Relaxed structures from a DFT study of an adlayer of (CH3)3CN on Mo/N-terminated β-Mo2N(001)

They can include metastable forms and reference structures, such as a clean host or a free molecule. Learned potentials proposed many of the starting structures, and made any amorphous part.

A slab (C16H36Mo72N40), relaxed in rev-vdW-DF2 with the first 72 atoms held:
164
Lattice="12.0037 0 0 -3.0009 9.0027 0 0 0 30" pbc="T T F"
Mo 1.511 1.5 6
Mo 7.512 1.5 6
Mo -1.49 4.501 6
Mo 4.511 4.501 6
Mo 1.51 7.502 6
Mo 7.512 7.502 6
N 0.01 0 6.094
N 6.012 0 6.094
N 3.011 3.001 6.094
N 9.013 3.001 6.094
N 0.01 6.002 6.094
N 6.012 6.002 6.094
Mo 4.511 1.5 6.189
Mo 10.513 1.5 6.189
Mo 1.511 4.501 6.189
Mo 7.512 4.501 6.189
Mo -1.49 7.502 6.189
Mo 4.511 7.502 6.189
Mo 3.011 0 7.997
Mo 9.013 0 7.997
Mo 0.01 3.001 7.997
Mo 6.012 3.001 7.997
Mo 3.011 6.002 7.997
Mo 9.013 6.002 7.997
N 1.511 1.5 8.091
N 7.512 1.5 8.091
N -1.49 4.501 8.091
N 4.511 4.501 8.091
N 1.51 7.502 8.091
N 7.512 7.502 8.091
Mo 0.01 0 8.185
Mo 6.012 0 8.185
Mo 3.011 3.001 8.185
Mo 9.013 3.001 8.185
Mo 0.01 6.002 8.185
Mo 6.012 6.002 8.185
Mo 4.511 1.5 9.993
Mo 10.513 1.5 9.993
Mo 1.511 4.501 9.993
Mo 7.512 4.501 9.993
Mo -1.49 7.502 9.993
Mo 4.511 7.502 9.993
N 3.011 0 10.088
N 9.013 0 10.088
N 0.01 3.001 10.088
N 6.012 3.001 10.088
N 3.011 6.002 10.088
N 9.013 6.002 10.088
Mo 1.511 1.5 10.182
Mo 7.512 1.5 10.182
Mo -1.49 4.501 10.182
Mo 4.511 4.501 10.182
Mo 1.51 7.502 10.182
Mo 7.512 7.502 10.182
Mo 0.01 0 11.99
Mo 6.012 0 11.99
Mo 3.011 3.001 11.99
Mo 9.013 3.001 11.99
Mo 0.01 6.002 11.99
Mo 6.012 6.002 11.99
N 4.511 1.5 12.084
N 10.513 1.5 12.084
N 1.511 4.501 12.084
N 7.512 4.501 12.084
N -1.49 7.502 12.084
N 4.511 7.502 12.084
Mo 3.011 0 12.178
Mo 9.013 0 12.178
Mo 0.01 3.001 12.178
Mo 6.012 3.001 12.178
Mo 3.011 6.002 12.178
Mo 9.013 6.002 12.178
N 0.018 6.005 14.049
N 6.025 6.006 14.046
N 3.01 2.993 14.076
N 9.012 2.99 14.074
Mo 4.476 4.511 14.108
Mo 10.476 4.51 14.13
N -2.982 8.999 14.091
N 3.018 8.997 14.086
Mo 1.533 1.477 14.23
Mo 7.534 1.476 14.222
Mo 4.57 1.557 14.186
Mo 10.573 1.556 14.189
Mo 1.519 4.473 14.199
Mo 7.527 4.478 14.202
Mo -1.603 7.448 14.198
Mo 4.401 7.448 14.192
Mo 1.528 7.472 14.231
Mo 7.532 7.472 14.235
Mo 0.062 3.067 15.966
Mo 6.063 3.073 15.955
Mo 5.669 0.19 16.149
Mo 3.139 2.717 16.101
Mo 9.149 2.725 16.099
Mo -0.038 6.11 16.061
Mo 5.967 6.116 16.059
Mo 3.245 6.209 16.063
Mo 9.249 6.212 16.077
Mo 11.662 0.19 16.157
N -1.486 4.472 16.225
N 4.512 4.475 16.197
Mo -0.058 8.918 16.243
Mo 5.934 8.922 16.24
N 1.405 1.481 16.347
N 7.41 1.492 16.337
N 1.576 7.429 16.377
N 7.574 7.431 16.383
N 4.805 7.239 17.35
N 4.171 1.222 17.428
N 10.144 1.214 17.441
N -1.174 7.248 17.363
H -0.489 3.494 18.117
H 5.515 3.554 18.059
H 2.874 3.488 18.246
H 8.871 3.477 18.314
H 6.427 2.067 18.546
H 0.408 1.998 18.595
C 10.272 1.814 18.811
C 4.302 1.854 18.788
C -0.443 2.643 18.836
C 5.573 2.709 18.783
H 4.267 4.986 18.827
H 10.004 5.092 18.804
H 2.847 6.061 18.812
C -1.154 7.075 18.84
C 4.778 7.081 18.825
H 8.785 6.388 18.931
H 1.021 7.18 18.903
C 3.063 2.728 19.039
H 0.381 5.529 18.953
H 6.495 5.767 19.02
H 6.908 7.493 18.951
H 3.197 8.498 18.965
H -2.413 8.783 18.999
H 7.804 0.22 19.075
H 2.173 2.101 19.121
C 9.062 2.714 19.1
H 2.299 0.145 19.163
H 8.158 2.11 19.202
C 3.863 5.923 19.218
C 9.784 6.064 19.258
C 0.214 6.56 19.311
C 6.185 6.774 19.351
C -1.475 8.431 19.446
C 4.201 8.365 19.393
H 1.339 8.843 19.699
H 11.044 0.005 19.804
H -0.262 3.111 19.819
H 5.758 3.189 19.759
C 10.345 0.821 19.987
C 4.422 0.885 20.001
H 3.17 3.302 19.974
H 9.206 3.275 20.038
H 9.367 0.386 20.211
H 3.782 5.837 20.316
H 9.763 5.935 20.355
H 0.287 6.556 20.413
H 5.382 1.009 20.519
H 6.224 6.801 20.453
H 4.118 8.347 20.492
H -1.577 8.402 20.544
H 3.627 1.077 20.735
H 10.684 1.355 20.89

A slab (C20H45Mo72N41), relaxed in rev-vdW-DF2 with the first 72 atoms held:
178
Lattice="12.0037 0 0 -3.0009 9.0027 0 0 0 30" pbc="T T F"
Mo 1.511 1.5 6
Mo 7.512 1.5 6
Mo -1.49 4.501 6
Mo 4.511 4.501 6
Mo 1.51 7.502 6
Mo 7.512 7.502 6
N 0.01 0 6.094
N 6.012 0 6.094
N 3.011 3.001 6.094
N 9.013 3.001 6.094
N 0.01 6.002 6.094
N 6.012 6.002 6.094
Mo 4.511 1.5 6.189
Mo 10.513 1.5 6.189
Mo 1.511 4.501 6.189
Mo 7.512 4.501 6.189
Mo -1.49 7.502 6.189
Mo 4.511 7.502 6.189
Mo 3.011 0 7.997
Mo 9.013 0 7.997
Mo 0.01 3.001 7.997
Mo 6.012 3.001 7.997
Mo 3.011 6.002 7.997
Mo 9.013 6.002 7.997
N 1.511 1.5 8.091
N 7.512 1.5 8.091
N -1.49 4.501 8.091
N 4.511 4.501 8.091
N 1.51 7.502 8.091
N 7.512 7.502 8.091
Mo 0.01 0 8.185
Mo 6.012 0 8.185
Mo 3.011 3.001 8.185
Mo 9.013 3.001 8.185
Mo 0.01 6.002 8.185
Mo 6.012 6.002 8.185
Mo 4.511 1.5 9.993
Mo 10.513 1.5 9.993
Mo 1.511 4.501 9.993
Mo 7.512 4.501 9.993
Mo -1.49 7.502 9.993
Mo 4.511 7.502 9.993
N 3.011 0 10.088
N 9.013 0 10.088
N 0.01 3.001 10.088
N 6.012 3.001 10.088
N 3.011 6.002 10.088
N 9.013 6.002 10.088
Mo 1.511 1.5 10.182
Mo 7.512 1.5 10.182
Mo -1.49 4.501 10.182
Mo 4.511 4.501 10.182
Mo 1.51 7.502 10.182
Mo 7.512 7.502 10.182
Mo 0.01 0 11.99
Mo 6.012 0 11.99
Mo 3.011 3.001 11.99
Mo 9.013 3.001 11.99
Mo 0.01 6.002 11.99
Mo 6.012 6.002 11.99
N 4.511 1.5 12.084
N 10.513 1.5 12.084
N 1.511 4.501 12.084
N 7.512 4.501 12.084
N -1.49 7.502 12.084
N 4.511 7.502 12.084
Mo 3.011 0 12.178
Mo 9.013 0 12.178
Mo 0.01 3.001 12.178
Mo 6.012 3.001 12.178
Mo 3.011 6.002 12.178
Mo 9.013 6.002 12.178
N 5.997 0.014 14.029
Mo -1.465 4.504 13.957
N 6.024 6.006 14.029
N 9.003 8.991 14.032
Mo 1.514 1.498 14.063
Mo 7.505 1.492 14.112
N 3 3.011 14.134
N 9.025 3.002 14.149
Mo 4.523 4.508 14.072
N 0.001 6.003 14.131
Mo 4.433 7.439 14.131
Mo 1.508 7.519 14.085
Mo 4.498 1.548 14.241
Mo 10.573 1.63 14.158
Mo 7.538 4.474 14.237
Mo -1.469 7.504 14.232
Mo 7.539 7.479 14.159
Mo 1.5 4.512 14.253
Mo 3.015 0.025 15.914
Mo -0.048 3.002 15.917
Mo 5.985 2.991 15.947
Mo 8.958 5.919 15.929
Mo 2.973 5.988 15.904
Mo 11.874 0.167 16.016
N -1.476 4.512 16.046
Mo 5.867 6.219 16.014
Mo 3.212 8.872 16.023
Mo 9.068 0.014 16.111
N 1.536 1.521 16.147
N 7.461 1.559 16.22
N 4.527 4.543 16.168
N 1.513 7.531 16.183
N 7.591 7.46 16.261
Mo 3.026 3.057 16.447
Mo -0.062 6.093 16.413
Mo 9.056 2.94 16.465
N 4.778 7.747 17.149
N 10.37 1.158 17.276
H 7.997 5.823 17.992
H 0.632 2.605 18.059
H 2.64 6.584 18.123
H 0.893 0.217 18.16
N 3.056 3.074 18.232
N 8.816 3.406 18.166
N -0.21 6.212 18.186
H 3.984 5.436 18.404
H -0.943 3.431 18.464
H 9.735 5.812 18.545
H 4.376 0.962 18.638
C 10.987 1.258 18.631
C 4.568 7.516 18.584
H 8.52 8.148 18.585
H 6.115 0.069 18.716
H 5.473 2.317 18.693
C -0.276 2.593 18.702
C 3.553 6.394 18.722
H 1.574 7.884 18.69
C -0.014 0.112 18.793
H 6.381 4.107 18.78
C 8.689 5.652 18.845
H 6.085 6.036 18.811
H 6.687 7.686 18.936
H 7.757 0.627 18.992
C 5.86 7.031 19.213
C 4.063 8.809 19.196
C 4.713 1.782 19.274
C 8.477 4.209 19.308
H 0.098 8.624 19.287
H 1.584 4.904 19.44
C 0.849 7.857 19.5
C 3.527 2.691 19.559
H 8.423 6.377 19.624
C 0.113 6.526 19.57
H 1.984 1.16 19.741
H 9.133 1.73 19.652
H 0.13 2.766 19.703
C 7.023 3.954 19.661
H 0.342 0.095 19.832
C 10.032 1.14 19.823
H 3.214 6.287 19.757
H 9.742 0.107 20.018
H 6.907 2.921 20.007
H 4.69 4.503 20.037
H 5.162 1.395 20.201
C 0.929 5.377 20.18
H -1.722 7.562 20.171
H 5.795 6.952 20.312
H 3.887 8.729 20.283
C 2.475 1.908 20.362
C 3.98 3.824 20.501
H 10.32 3.914 20.517
H 6.706 4.626 20.471
H 1.344 8.109 20.451
C 9.234 3.955 20.636
H 0.25 4.608 20.571
C -1.037 6.808 20.557
H 10.54 1.509 20.727
H 1.716 2.583 20.779
H -1.595 5.918 20.829
H 3.128 4.4 20.873
H 1.521 5.749 21.031
H 8.898 3.027 21.109
H 2.968 1.397 21.204
H 8.977 4.77 21.328
H 4.471 3.357 21.37
H -0.579 7.206 21.478

A slab (C20H45Mo72N41), relaxed in rev-vdW-DF2 with the first 72 atoms held:
178
Lattice="12.0037 0 0 -3.0009 9.0027 0 0 0 30" pbc="T T F"
Mo 1.511 1.5 6
Mo 7.512 1.5 6
Mo -1.49 4.501 6
Mo 4.511 4.501 6
Mo 1.51 7.502 6
Mo 7.512 7.502 6
N 0.01 0 6.094
N 6.012 0 6.094
N 3.011 3.001 6.094
N 9.013 3.001 6.094
N 0.01 6.002 6.094
N 6.012 6.002 6.094
Mo 4.511 1.5 6.189
Mo 10.513 1.5 6.189
Mo 1.511 4.501 6.189
Mo 7.512 4.501 6.189
Mo -1.49 7.502 6.189
Mo 4.511 7.502 6.189
Mo 3.011 0 7.997
Mo 9.013 0 7.997
Mo 0.01 3.001 7.997
Mo 6.012 3.001 7.997
Mo 3.011 6.002 7.997
Mo 9.013 6.002 7.997
N 1.511 1.5 8.091
N 7.512 1.5 8.091
N -1.49 4.501 8.091
N 4.511 4.501 8.091
N 1.51 7.502 8.091
N 7.512 7.502 8.091
Mo 0.01 0 8.185
Mo 6.012 0 8.185
Mo 3.011 3.001 8.185
Mo 9.013 3.001 8.185
Mo 0.01 6.002 8.185
Mo 6.012 6.002 8.185
Mo 4.511 1.5 9.993
Mo 10.513 1.5 9.993
Mo 1.511 4.501 9.993
Mo 7.512 4.501 9.993
Mo -1.49 7.502 9.993
Mo 4.511 7.502 9.993
N 3.011 0 10.088
N 9.013 0 10.088
N 0.01 3.001 10.088
N 6.012 3.001 10.088
N 3.011 6.002 10.088
N 9.013 6.002 10.088
Mo 1.511 1.5 10.182
Mo 7.512 1.5 10.182
Mo -1.49 4.501 10.182
Mo 4.511 4.501 10.182
Mo 1.51 7.502 10.182
Mo 7.512 7.502 10.182
Mo 0.01 0 11.99
Mo 6.012 0 11.99
Mo 3.011 3.001 11.99
Mo 9.013 3.001 11.99
Mo 0.01 6.002 11.99
Mo 6.012 6.002 11.99
N 4.511 1.5 12.084
N 10.513 1.5 12.084
N 1.511 4.501 12.084
N 7.512 4.501 12.084
N -1.49 7.502 12.084
N 4.511 7.502 12.084
Mo 3.011 0 12.178
Mo 9.013 0 12.178
Mo 0.01 3.001 12.178
Mo 6.012 3.001 12.178
Mo 3.011 6.002 12.178
Mo 9.013 6.002 12.178
Mo -1.467 4.5 13.976
Mo 4.486 4.507 14.002
Mo 1.507 7.527 14
N 6.011 0.019 14.061
Mo 1.529 1.492 14.121
Mo 10.583 1.574 14.142
N 9.014 2.996 14.061
N 0.008 6.001 14.104
N 5.996 5.992 14.082
N 9.002 8.961 14.054
Mo 4.479 1.522 14.238
Mo 7.567 1.477 14.186
N 3.001 3.005 14.178
Mo 1.537 4.515 14.231
Mo 7.478 4.535 14.194
Mo 4.472 7.474 14.157
Mo 7.495 7.488 14.224
Mo -1.409 7.561 14.226
Mo -0.078 2.905 15.929
Mo 6 3.029 15.895
Mo 2.957 5.976 15.879
Mo -0.003 8.996 15.94
Mo 11.909 0.181 16.035
N -1.403 4.506 16.027
Mo 9.028 3.01 16.123
N 4.528 4.574 16.077
Mo 8.905 5.761 16.089
Mo 5.916 6.347 16.108
N 1.55 7.571 16.076
Mo 3.276 8.917 16.061
Mo 9.096 0.06 16.159
N 1.581 1.536 16.246
N 7.502 1.57 16.293
Mo 0.015 6.055 16.34
N 7.664 7.483 16.365
Mo 3.049 3.057 16.565
N 10.449 1.49 17.154
N 4.843 7.853 17.342
N 8.521 4.458 17.592
H 5.707 3.884 17.772
H 2.434 6.59 17.847
H 5.43 0.019 18.079
H 6.83 2.462 18.126
N -0.115 6.182 18.099
H 6.076 5.941 18.225
N 3.148 3.127 18.348
H 3.844 5.553 18.379
H 0.197 3.074 18.485
C 6.46 3.435 18.462
H 10.549 3.748 18.541
H 0.504 0.504 18.611
C 10.615 1.589 18.627
C 3.269 6.466 18.575
H 9.573 7.214 18.608
H -0.384 8.7 18.605
C 7.585 4.429 18.726
C 4.145 7.711 18.655
C 3.24 8.916 18.844
H 8.883 0.432 18.91
H 6.819 0.836 18.893
H 8.572 2.162 18.919
C -0.807 2.954 18.936
C 6.906 5.761 18.944
H 7.597 6.605 18.896
H 8.044 8.508 18.862
C 11.52 0.464 19.105
H 4.236 1.141 19.254
C 9.259 1.391 19.265
H 9.649 5.601 19.3
H 5.871 3.264 19.36
C -2.033 6.627 19.444
C -0.52 6.679 19.389
H 2.71 6.312 19.505
C -0.074 8.124 19.5
H 1.01 8.165 19.588
C 3.273 2.968 19.814
H 6.049 7.753 19.84
H 2.705 8.814 19.796
H 6.421 5.746 19.923
H 1.464 1.772 19.972
H -0.697 3.079 20.023
C 4.975 7.657 19.989
C 4.196 1.781 20.13
H 9.247 3.748 20.095
C 8.216 4.093 20.143
H 11.684 0.498 20.195
H 4.699 4.625 20.157
H 1.239 3.514 20.278
H 9.298 1.397 20.366
H 5.215 2.083 20.392
C 1.905 2.664 20.423
H 9.587 7.021 20.4
H -0.522 8.598 20.385
H 1.149 5.837 20.533
H 4.78 6.729 20.539
H 7.628 3.312 20.648
C 3.811 4.176 20.609
H -0.36 4.896 20.643
C 0.055 5.907 20.587
H 4.676 8.485 20.647
H 3.052 4.951 20.749
H 8.199 4.98 20.79
H 3.809 1.211 20.985
H 2.02 2.494 21.506
H -0.208 6.434 21.518
H 4.09 3.811 21.611

A slab (C20H45Mo72N41), relaxed in rev-vdW-DF2 with the first 72 atoms held:
178
Lattice="12.0037 0 0 -3.0009 9.0027 0 0 0 30" pbc="T T F"
Mo 1.511 1.5 6
Mo 7.512 1.5 6
Mo -1.49 4.501 6
Mo 4.511 4.501 6
Mo 1.51 7.502 6
Mo 7.512 7.502 6
N 0.01 0 6.094
N 6.012 0 6.094
N 3.011 3.001 6.094
N 9.013 3.001 6.094
N 0.01 6.002 6.094
N 6.012 6.002 6.094
Mo 4.511 1.5 6.189
Mo 10.513 1.5 6.189
Mo 1.511 4.501 6.189
Mo 7.512 4.501 6.189
Mo -1.49 7.502 6.189
Mo 4.511 7.502 6.189
Mo 3.011 0 7.997
Mo 9.013 0 7.997
Mo 0.01 3.001 7.997
Mo 6.012 3.001 7.997
Mo 3.011 6.002 7.997
Mo 9.013 6.002 7.997
N 1.511 1.5 8.091
N 7.512 1.5 8.091
N -1.49 4.501 8.091
N 4.511 4.501 8.091
N 1.51 7.502 8.091
N 7.512 7.502 8.091
Mo 0.01 0 8.185
Mo 6.012 0 8.185
Mo 3.011 3.001 8.185
Mo 9.013 3.001 8.185
Mo 0.01 6.002 8.185
Mo 6.012 6.002 8.185
Mo 4.511 1.5 9.993
Mo 10.513 1.5 9.993
Mo 1.511 4.501 9.993
Mo 7.512 4.501 9.993
Mo -1.49 7.502 9.993
Mo 4.511 7.502 9.993
N 3.011 0 10.088
N 9.013 0 10.088
N 0.01 3.001 10.088
N 6.012 3.001 10.088
N 3.011 6.002 10.088
N 9.013 6.002 10.088
Mo 1.511 1.5 10.182
Mo 7.512 1.5 10.182
Mo -1.49 4.501 10.182
Mo 4.511 4.501 10.182
Mo 1.51 7.502 10.182
Mo 7.512 7.502 10.182
Mo 0.01 0 11.99
Mo 6.012 0 11.99
Mo 3.011 3.001 11.99
Mo 9.013 3.001 11.99
Mo 0.01 6.002 11.99
Mo 6.012 6.002 11.99
N 4.511 1.5 12.084
N 10.513 1.5 12.084
N 1.511 4.501 12.084
N 7.512 4.501 12.084
N -1.49 7.502 12.084
N 4.511 7.502 12.084
Mo 3.011 0 12.178
Mo 9.013 0 12.178
Mo 0.01 3.001 12.178
Mo 6.012 3.001 12.178
Mo 3.011 6.002 12.178
Mo 9.013 6.002 12.178
Mo -1.46 4.496 13.977
Mo 4.491 4.502 14.014
Mo 1.507 7.527 14.016
N 9.003 8.961 14.044
N 6.014 0.019 14.059
Mo 1.526 1.496 14.068
Mo 10.582 1.581 14.14
N 2.997 3.006 14.142
N 9.013 3 14.067
N 0.007 6.004 14.127
N 5.999 5.994 14.072
Mo 7.553 1.493 14.2
Mo 1.515 4.523 14.243
Mo 7.468 4.522 14.199
Mo 4.469 7.472 14.159
Mo 7.495 7.489 14.209
Mo -1.393 7.561 14.227
Mo 4.494 1.53 14.257
Mo -0.078 2.892 15.927
Mo 6.003 3.042 15.922
Mo 2.971 5.988 15.882
Mo -0.028 8.966 15.934
Mo 11.89 0.146 16.023
N -1.387 4.498 16.024
Mo 9.027 3.012 16.133
N 4.528 4.561 16.098
Mo 8.931 5.768 16.09
Mo 5.915 6.323 16.099
N 1.541 7.559 16.104
Mo 3.259 8.915 16.062
Mo 9.077 0.046 16.155
N 1.556 1.496 16.181
N 7.486 1.572 16.311
N 7.652 7.464 16.347
Mo 0.037 6.024 16.415
Mo 2.948 3.098 16.452
N 10.403 1.467 17.125
N 4.899 7.812 17.35
N 8.584 4.501 17.607
H 2.465 6.498 17.867
H 5.814 3.79 18.027
H 2.471 8.933 18.042
N 2.873 3.187 18.234
H 3.974 5.521 18.23
N 0.014 6.009 18.19
H 7.051 2.483 18.252
H 6.169 5.931 18.306
H 0.513 0.478 18.448
H 0.322 2.904 18.401
H 10.721 3.694 18.536
C 3.353 6.373 18.533
C 10.642 1.528 18.585
C 6.653 3.413 18.664
C 4.181 7.649 18.651
H 8.084 8.424 18.673
H 6.9 0.768 18.774
H 4.962 1.913 18.823
C 7.732 4.483 18.797
C 3.293 8.866 18.798
C -0.679 2.844 18.88
H -1.615 7.904 18.883
H 8.901 0.42 18.988
C 11.544 0.374 18.966
H 3.575 0.856 18.98
C 7.001 5.781 19.024
H 9.648 6.311 19.02
H 7.666 6.647 18.966
H 8.644 2.159 19.07
H 0.906 8.129 19.087
C 9.335 1.361 19.326
C 4.133 1.657 19.474
H 2.869 6.084 19.47
C -1.673 7.01 19.51
C 3.178 2.824 19.617
H 6.197 3.188 19.634
C -0.274 6.418 19.559
H 2.759 8.849 19.751
H 1.514 1.452 19.922
H 6.058 7.74 19.879
H 11.749 0.342 20.048
H -0.505 2.933 19.956
H 9.396 3.666 20.047
H 4.603 4.479 19.954
H 6.545 5.744 20.019
C 0.678 7.536 19.97
C 4.986 7.594 20
C 8.503 4.275 20.147
H 9.469 1.335 20.421
C 2.006 2.274 20.445
H 1.61 7.15 20.399
H 4.498 1.306 20.453
C 3.809 3.939 20.474
H 4.821 6.643 20.521
H -2.041 7.281 20.515
H 0.815 4.838 20.561
H 8.797 5.242 20.569
H 1.271 3.038 20.702
H -0.96 4.632 20.657
C -0.147 5.356 20.656
H 0.199 8.179 20.724
H 4.635 8.392 20.67
H 3.052 4.662 20.806
H 7.84 3.788 20.88
H 2.418 1.878 21.388
H 4.239 3.479 21.378
H -0.158 5.872 21.63

A slab (C20H45Mo72N41), relaxed in rev-vdW-DF2 with the first 72 atoms held:
178
Lattice="12.0037 0 0 -3.0009 9.0027 0 0 0 30" pbc="T T F"
Mo 1.511 1.5 6
Mo 7.512 1.5 6
Mo -1.49 4.501 6
Mo 4.511 4.501 6
Mo 1.51 7.502 6
Mo 7.512 7.502 6
N 0.01 0 6.094
N 6.012 0 6.094
N 3.011 3.001 6.094
N 9.013 3.001 6.094
N 0.01 6.002 6.094
N 6.012 6.002 6.094
Mo 4.511 1.5 6.189
Mo 10.513 1.5 6.189
Mo 1.511 4.501 6.189
Mo 7.512 4.501 6.189
Mo -1.49 7.502 6.189
Mo 4.511 7.502 6.189
Mo 3.011 0 7.997
Mo 9.013 0 7.997
Mo 0.01 3.001 7.997
Mo 6.012 3.001 7.997
Mo 3.011 6.002 7.997
Mo 9.013 6.002 7.997
N 1.511 1.5 8.091
N 7.512 1.5 8.091
N -1.49 4.501 8.091
N 4.511 4.501 8.091
N 1.51 7.502 8.091
N 7.512 7.502 8.091
Mo 0.01 0 8.185
Mo 6.012 0 8.185
Mo 3.011 3.001 8.185
Mo 9.013 3.001 8.185
Mo 0.01 6.002 8.185
Mo 6.012 6.002 8.185
Mo 4.511 1.5 9.993
Mo 10.513 1.5 9.993
Mo 1.511 4.501 9.993
Mo 7.512 4.501 9.993
Mo -1.49 7.502 9.993
Mo 4.511 7.502 9.993
N 3.011 0 10.088
N 9.013 0 10.088
N 0.01 3.001 10.088
N 6.012 3.001 10.088
N 3.011 6.002 10.088
N 9.013 6.002 10.088
Mo 1.511 1.5 10.182
Mo 7.512 1.5 10.182
Mo -1.49 4.501 10.182
Mo 4.511 4.501 10.182
Mo 1.51 7.502 10.182
Mo 7.512 7.502 10.182
Mo 0.01 0 11.99
Mo 6.012 0 11.99
Mo 3.011 3.001 11.99
Mo 9.013 3.001 11.99
Mo 0.01 6.002 11.99
Mo 6.012 6.002 11.99
N 4.511 1.5 12.084
N 10.513 1.5 12.084
N 1.511 4.501 12.084
N 7.512 4.501 12.084
N -1.49 7.502 12.084
N 4.511 7.502 12.084
Mo 3.011 0 12.178
Mo 9.013 0 12.178
Mo 0.01 3.001 12.178
Mo 6.012 3.001 12.178
Mo 3.011 6.002 12.178
Mo 9.013 6.002 12.178
Mo -1.466 4.5 13.975
Mo 4.486 4.507 14.002
Mo 1.507 7.527 14.001
N 6.011 0.018 14.061
Mo 1.529 1.492 14.12
Mo 10.583 1.574 14.141
N 9.015 2.995 14.061
N 0.009 6.001 14.104
N 5.997 5.992 14.081
N 9.003 8.961 14.054
Mo 4.479 1.521 14.238
Mo 7.567 1.477 14.187
N 3.002 3.005 14.177
Mo 1.537 4.514 14.231
Mo 7.479 4.535 14.195
Mo 4.473 7.473 14.157
Mo 7.495 7.488 14.224
Mo -1.408 7.56 14.225
Mo -0.078 2.904 15.928
Mo 6 3.028 15.896
Mo 2.958 5.976 15.88
Mo -0.002 8.995 15.94
Mo 11.91 0.179 16.034
N -1.402 4.505 16.026
Mo 9.029 3.009 16.123
N 4.529 4.574 16.078
Mo 8.906 5.76 16.089
Mo 5.916 6.346 16.108
N 1.55 7.57 16.077
Mo 3.276 8.917 16.061
Mo 9.097 0.059 16.159
N 1.581 1.535 16.245
N 7.502 1.569 16.294
Mo 0.017 6.053 16.341
N 7.665 7.482 16.364
Mo 3.05 3.056 16.564
N 10.451 1.488 17.153
N 4.845 7.852 17.343
N 8.524 4.456 17.593
H 5.71 3.885 17.774
H 2.432 6.596 17.849
H 5.439 0.03 18.081
H 6.833 2.461 18.124
N -0.112 6.175 18.101
H 6.082 5.941 18.228
N 3.149 3.123 18.347
H 3.84 5.555 18.377
H 0.202 3.07 18.483
C 6.463 3.433 18.462
H 10.554 3.744 18.542
H 0.513 0.505 18.607
C 10.62 1.585 18.625
C 3.267 6.469 18.576
H 9.581 7.214 18.613
H -0.371 8.69 18.613
C 7.59 4.426 18.726
C 4.147 7.712 18.656
C 3.247 8.921 18.846
H 8.893 0.425 18.913
H 6.831 0.837 18.896
H 8.577 2.154 18.922
C -0.802 2.95 18.935
C 6.912 5.759 18.947
H 7.603 6.602 18.9
H 8.054 8.505 18.853
C 11.528 0.461 19.1
H 4.219 1.127 19.258
C 9.267 1.385 19.267
H 9.65 5.598 19.3
H 5.876 3.262 19.361
C -2.027 6.623 19.447
C -0.515 6.67 19.392
H 2.711 6.313 19.507
C -0.063 8.112 19.506
H 1.022 8.148 19.594
C 3.276 2.965 19.812
H 6.052 7.749 19.841
H 2.712 8.82 19.797
H 6.427 5.743 19.927
H 1.467 1.771 19.982
H -0.69 3.074 20.021
C 4.977 7.652 19.99
C 4.194 1.775 20.128
H 9.252 3.743 20.093
C 8.222 4.088 20.143
H 4.704 4.623 20.145
H 11.692 0.491 20.19
H 1.243 3.515 20.276
H 9.307 1.391 20.368
H 5.219 2.071 20.376
C 1.909 2.666 20.426
H 9.594 7.016 20.404
H -0.508 8.586 20.393
H 1.15 5.808 20.528
H 4.783 6.723 20.537
H 7.634 3.305 20.646
C 3.82 4.173 20.605
C 0.058 5.892 20.588
H -0.371 4.888 20.651
H 3.062 4.948 20.75
H 4.679 8.479 20.65
H 8.205 4.973 20.791
H 3.813 1.215 20.992
H 2.026 2.503 21.509
H -0.192 6.426 21.519
H 4.107 3.808 21.604
